Relaxed structures from a DFT study of interstitial H at the intrinsic stacking fault on (111) in AlSb (F-43m)

They can include metastable forms and reference structures, such as a clean host or a free molecule. Learned potentials proposed many of the starting structures, and made any amorphous part.

A guest at one site (Al96HSb96, charge +1), relaxed in r2SCAN:
193
Lattice="13.1053 -7.5663 0 0 15.1326 0 0 0 28.5665" pbc="T T T"
Sb 6.557 -3.783 2.666
Sb 10.922 -3.781 2.665
Sb 0.002 0.001 2.663
Sb 4.371 0.002 2.665
Sb 8.739 0.001 2.66
Sb 2.186 3.785 2.665
Sb 6.552 3.783 2.666
Sb 10.923 3.784 2.665
Sb 0.002 7.571 2.666
Sb 4.37 7.568 2.66
Sb 8.738 7.568 2.665
Sb 2.186 11.35 2.665
Al 8.738 2.523 3.55
Al 4.371 10.089 3.55
Al 8.74 -5.043 3.555
Al 2.186 -1.26 3.551
Al 6.556 -1.26 3.55
Al 10.923 -1.258 3.55
Al 0.002 2.524 3.551
Al 4.369 2.523 3.555
Al 2.187 6.308 3.55
Al 6.553 6.307 3.55
Al 10.923 6.307 3.551
Al 0.002 10.092 3.555
Sb 8.739 -5.043 6.227
Sb 2.186 -1.26 6.224
Sb 6.555 -1.259 6.223
Sb 10.922 -1.26 6.222
Sb 0.002 2.524 6.224
Sb 4.37 2.523 6.227
Sb 8.739 2.523 6.222
Sb 2.187 6.307 6.223
Sb 6.554 6.307 6.222
Sb 10.923 6.307 6.224
Sb 0.002 10.091 6.227
Sb 4.37 10.089 6.222
Al 10.924 -6.304 7.111
Al 4.371 -2.521 7.107
Al 8.738 -2.52 7.109
Al 2.185 1.262 7.111
Al 6.556 1.263 7.109
Al 10.923 1.262 7.109
Al 0.002 5.047 7.107
Al 4.371 5.047 7.109
Al 8.738 5.045 7.107
Al 2.187 8.828 7.109
Al 6.553 8.829 7.109
Al 0.002 12.613 7.111
Sb 10.922 -6.303 9.786
Sb 4.373 -2.522 9.78
Sb 8.737 -2.519 9.783
Sb 2.187 1.263 9.786
Sb 6.557 1.263 9.783
Sb 10.922 1.26 9.783
Sb 0.002 5.049 9.78
Sb 4.372 5.048 9.783
Sb 8.736 5.044 9.78
Sb 2.187 8.826 9.783
Sb 6.552 8.829 9.783
Sb 0.002 12.611 9.786
Al 6.556 -3.782 10.676
Al 10.923 -3.777 10.668
Al 0.002 0.002 10.673
Al 4.374 0 10.668
Al 8.739 0.002 10.678
Al 2.186 3.789 10.668
Al 6.553 3.784 10.676
Al 10.919 3.782 10.668
Al 0.002 7.57 10.676
Al 4.37 7.568 10.678
Al 8.735 7.566 10.668
Al 2.19 11.349 10.668
Sb 6.557 -3.783 13.365
Sb 10.922 -3.77 13.354
Sb 0.002 0.001 13.369
Sb 4.381 -0.004 13.354
Sb 8.738 0.001 13.367
Sb 2.187 3.797 13.354
Sb 6.551 3.783 13.365
Sb 10.912 3.778 13.354
Sb 0.002 7.571 13.365
Sb 4.37 7.568 13.367
Sb 8.727 7.562 13.354
Sb 2.196 11.344 13.354
Al 10.905 -6.294 14.222
Al 2.203 1.273 14.222
Al 0.001 12.591 14.222
Al 4.373 -2.523 14.255
Al 8.737 -2.519 14.263
Al 6.556 1.263 14.263
Al 10.921 1.26 14.263
Al 0.001 5.049 14.255
Al 4.371 5.047 14.263
Al 8.735 5.044 14.255
Al 2.187 8.826 14.263
Al 6.552 8.829 14.263
Sb 10.863 -6.269 16.917
Sb 4.383 -2.528 16.944
Sb 2.246 1.297 16.917
Sb 8.726 5.038 16.944
Sb 0.002 5.061 16.944
Sb 0.002 12.543 16.917
Sb 8.739 -2.518 16.952
Sb 6.557 1.261 16.952
Sb 10.921 1.262 16.952
Sb 4.37 5.048 16.952
Sb 2.188 8.828 16.952
Sb 6.553 8.828 16.952
Al 0.002 0.002 17.399
Al 10.932 -3.754 17.848
Al 4.39 -0.019 17.848
Al 2.178 3.812 17.848
Al 10.895 3.779 17.848
Al 8.72 7.547 17.848
Al 2.214 11.345 17.848
Al 6.564 -3.787 17.853
Al 8.739 0.002 17.852
Al 6.545 3.779 17.853
Al 0.002 7.579 17.853
Al 4.371 7.568 17.852
H 0.001 0 19.185
Sb 6.554 -3.781 20.525
Sb 10.907 -3.773 20.522
Sb 4.385 0.011 20.522
Sb 8.739 0.002 20.525
Sb 2.202 3.793 20.522
Sb 6.555 3.785 20.525
Sb 10.924 3.767 20.522
Sb 0.002 7.567 20.525
Sb 4.37 7.568 20.525
Sb 8.724 7.577 20.522
Sb 2.185 11.333 20.522
Sb 0.002 0.002 20.957
Al 8.732 -5.038 21.434
Al 6.564 -1.264 21.426
Al 10.922 -1.249 21.427
Al 4.378 2.528 21.434
Al 8.731 2.518 21.427
Al 2.187 6.317 21.426
Al 6.545 6.303 21.427
Al 0.002 10.082 21.434
Al 4.379 10.084 21.427
Al 2.293 -1.321 21.487
Al 0.002 2.646 21.487
Al 10.817 6.246 21.487
Sb 8.734 -5.04 24.102
Sb 2.198 -1.267 24.147
Sb 6.556 -1.259 24.098
Sb 10.922 -1.258 24.098
Sb 0.002 2.538 24.147
Sb 4.375 2.526 24.102
Sb 8.738 2.522 24.098
Sb 2.187 6.308 24.098
Sb 6.553 6.307 24.098
Sb 10.911 6.3 24.148
Sb 0.002 10.085 24.102
Sb 4.371 10.088 24.098
Al 10.91 -6.296 25.008
Al 4.392 -2.533 25.015
Al 8.739 -2.518 24.995
Al 2.199 1.27 25.008
Al 6.557 1.261 24.995
Al 10.92 1.262 24.995
Al 4.37 5.049 24.995
Al 8.717 5.033 25.015
Al 0.002 5.071 25.015
Al 2.189 8.828 24.995
Al 6.553 8.827 24.995
Al 0.002 12.597 25.008
Sb 10.921 -6.303 27.675
Sb 4.376 -2.524 27.68
Sb 8.739 -2.52 27.665
Sb 2.188 1.264 27.675
Sb 6.555 1.262 27.665
Sb 10.922 1.262 27.665
Sb 4.37 5.046 27.665
Sb 8.733 5.043 27.68
Sb 0.002 5.052 27.68
Sb 2.187 8.829 27.665
Sb 6.554 8.828 27.665
Sb 0.002 12.61 27.675
Al 6.561 -3.785 28.563
Al 10.921 -3.778 28.561
Al 0.002 0.002 28.559
Al 4.374 0.001 28.561
Al 8.739 0.002 28.556
Al 2.188 3.788 28.561
Al 6.549 3.781 28.563
Al 10.921 3.782 28.561
Al 0.002 7.575 28.563
Al 4.37 7.568 28.556
Al 8.735 7.568 28.561
Al 2.188 11.348 28.561
